Relaxed crystal structures

Gd2RhAg (P4/mmm), relaxed in r2SCAN:
{"group": "P4/mmm", "cell": {"a": 3.528, "c": 7.198}, "sites": [["Gd", "2g", 0, 0, 0.2302], ["Rh", "1c", 0.5, 0.5, 0], ["Ag", "1d", 0.5, 0.5, 0.5]]}

Gd5Rh11 (F-43m), relaxed in r2SCAN:
{"group": "F-43m", "cell": {"a": 15.009}, "sites": [["Rh", "4a", 0, 0, 0], ["Gd", "4b", 0.5, 0.5, 0.5], ["Gd", "24g", 0.0035, 0.25, 0.25], ["Gd", "16e", 0.1139, 0.1139, 0.1139], ["Gd", "16e", 0.6257, 0.6257, 0.6257], ["Rh", "16e", 0.312, 0.312, 0.312], ["Rh", "48h", 0.4374, 0.4374, 0.3127], ["Rh", "16e", 0.8122, 0.8122, 0.8122], ["Rh", "48h", 0.9373, 0.9373, 0.813]]}

Gd7Rh17 (P-43m), relaxed in r2SCAN:
{"group": "P-43m", "cell": {"a": 7.483}, "sites": [["Rh", "1a", 0, 0, 0], ["Gd", "3c", 0, 0.5, 0.5], ["Gd", "4e", 0.2307, 0.2307, 0.2307], ["Rh", "4e", 0.6234, 0.6234, 0.6234], ["Rh", "12i", 0.8748, 0.8748, 0.6267]]}

Gd5Rh11 (P3m1), relaxed in r2SCAN:
{"group": "P3m1", "cell": {"a": 10.608, "c": 8.687}, "sites": [["Rh", "1c", "2/3", "1/3", 0.0625], ["Gd", "3d", 0.1642, 0.8358, 0.0867], ["Gd", "1c", "2/3", "1/3", 0.4127], ["Gd", "3d", 0.1656, 0.8344, 0.4539], ["Gd", "1b", "1/3", "2/3", 0.5889], ["Gd", "3d", 0.8308, 0.1692, 0.5919], ["Gd", "1b", "1/3", "2/3", 0.9544], ["Gd", "3d", 0.819, 0.181, 0.9652], ["Rh", "1a", 0, 0, 0.0208], ["Rh", "1a", 0, 0, 0.5245], ["Rh", "3d", 0.4988, 0.5012, 0.0215], ["Rh", "3d", 0.4997, 0.5003, 0.5203], ["Rh", "3d", 0.916, 0.084, 0.2735], ["Rh", "3d", 0.4155, 0.5845, 0.2701], ["Rh", "6e", 0.4149, 0.0826, 0.2689], ["Rh", "3d", 0.084, 0.916, 0.7745], ["Rh", "3d", 0.5843, 0.4157, 0.7698], ["Rh", "6e", 0.5844, 0.9153, 0.7694]]}

Gd25Rh53 (R3), relaxed in r2SCAN:
{"group": "R3", "cell": {"a": 19.147, "c": 13.019}, "sites": [["Rh", "3a", 0, 0, 0], ["Gd", "9b", 0.0749, 0.3045, -0.0091], ["Gd", "9b", 0.1556, 0.6159, -0.01], ["Gd", "9b", 0.3052, 0.2278, -0.0098], ["Gd", "9b", 0.5383, 0.1542, -0.0058], ["Gd", "3a", 0, 0, 0.2214], ["Gd", "9b", 0.0768, 0.3083, 0.2421], ["Gd", "9b", 0.1536, 0.6157, 0.2407], ["Gd", "9b", 0.3078, 0.2309, 0.2415], ["Gd", "9b", 0.8277, 0.3793, 0.249], ["Rh", "3a", 0, 0, 0.6136], ["Rh", "9b", 0.0779, 0.309, 0.6162], ["Rh", "9b", 0.1548, 0.6157, 0.6167], ["Rh", "9b", 0.3078, 0.2307, 0.6165], ["Rh", "9b", 0.5374, 0.153, 0.6168], ["Rh", "9b", 0.0389, 0.1539, 0.1167], ["Rh", "9b", 0.1148, 0.4614, 0.1165], ["Rh", "9b", 0.1929, 0.7699, 0.1165], ["Rh", "9b", 0.2694, 0.0768, 0.1168], ["Rh", "9b", 0.3461, 0.3847, 0.116], ["Rh", "9b", 0.4228, 0.6918, 0.1149], ["Rh", "9b", 0.5004, 0.0011, 0.1171], ["Rh", "9b", 0.5771, 0.3078, 0.1138], ["Rh", "9b", 0.6537, 0.6146, 0.117], ["Rh", "9b", 0.73, 0.9229, 0.1167], ["Rh", "9b", 0.8077, 0.2303, 0.1163], ["Rh", "9b", 0.8849, 0.5389, 0.1159], ["Rh", "9b", 0.9618, 0.8462, 0.117]]}

Gd25Rh53 (P-3m1), relaxed in r2SCAN:
{"group": "P-3m1", "cell": {"a": 5.306, "c": 56.534}, "sites": [["Gd", "1a", 0, 0, 0], ["Gd", "2c", 0, 0, 0.0637], ["Gd", "2d", "2/3", "1/3", 0.0862], ["Gd", "2d", "2/3", "1/3", 0.1436], ["Gd", "2d", "1/3", "2/3", 0.1629], ["Gd", "2d", "1/3", "2/3", 0.2207], ["Gd", "2c", 0, 0, 0.2401], ["Gd", "2c", 0, 0, 0.2978], ["Gd", "2d", "2/3", "1/3", 0.3172], ["Gd", "2d", "2/3", "1/3", 0.3748], ["Gd", "2d", "1/3", "2/3", 0.3942], ["Gd", "2d", "1/3", "2/3", 0.4518], ["Gd", "2c", 0, 0, 0.4712], ["Rh", "2d", "1/3", "2/3", -0.0004], ["Rh", "6i", 0.4997, 0.5003, 0.0377], ["Rh", "6i", 0.1659, 0.8341, 0.1149], ["Rh", "6i", 0.8332, 0.1668, 0.192], ["Rh", "6i", 0.5, 0.5, 0.269], ["Rh", "6i", 0.1666, 0.8334, 0.346], ["Rh", "6i", 0.8333, 0.1667, 0.423], ["Rh", "3f", 0.5, 0, 0.5], ["Rh", "2d", "1/3", "2/3", 0.077], ["Rh", "2c", 0, 0, 0.1536], ["Rh", "2d", "2/3", "1/3", 0.2306], ["Rh", "2d", "1/3", "2/3", 0.3075], ["Rh", "2c", 0, 0, 0.3845], ["Rh", "2d", "2/3", "1/3", 0.4615]]}

Gd25Rh53 (P-6m2), relaxed in r2SCAN:
{"group": "P-6m2", "cell": {"a": 5.305, "c": 56.542}, "sites": [["Gd", "1a", 0, 0, 0], ["Gd", "2g", 0, 0, 0.0637], ["Gd", "2i", "2/3", "1/3", 0.0863], ["Gd", "2i", "2/3", "1/3", 0.1436], ["Gd", "2h", "1/3", "2/3", 0.1628], ["Gd", "2h", "1/3", "2/3", 0.2206], ["Gd", "2g", 0, 0, 0.24], ["Gd", "2g", 0, 0, 0.2976], ["Gd", "2i", "2/3", "1/3", 0.317], ["Gd", "2i", "2/3", "1/3", 0.3748], ["Gd", "2h", "1/3", "2/3", 0.3938], ["Gd", "2h", "1/3", "2/3", 0.4506], ["Gd", "2g", 0, 0, 0.4711], ["Rh", "1c", "1/3", "2/3", 0], ["Rh", "1e", "2/3", "1/3", 0], ["Rh", "6n", 0.5004, 0.4996, 0.0377], ["Rh", "6n", 0.1658, 0.8342, 0.1148], ["Rh", "6n", 0.8332, 0.1668, 0.1919], ["Rh", "6n", 0.5, 0.5, 0.2689], ["Rh", "6n", 0.1665, 0.8335, 0.3458], ["Rh", "6n", 0.8338, 0.1662, 0.4231], ["Rh", "3k", 0.4977, 0.5023, 0.5], ["Rh", "2h", "1/3", "2/3", 0.0768], ["Rh", "2g", 0, 0, 0.1535], ["Rh", "2i", "2/3", "1/3", 0.2304], ["Rh", "2h", "1/3", "2/3", 0.3074], ["Rh", "2g", 0, 0, 0.3844], ["Rh", "2i", "2/3", "1/3", 0.4616]]}
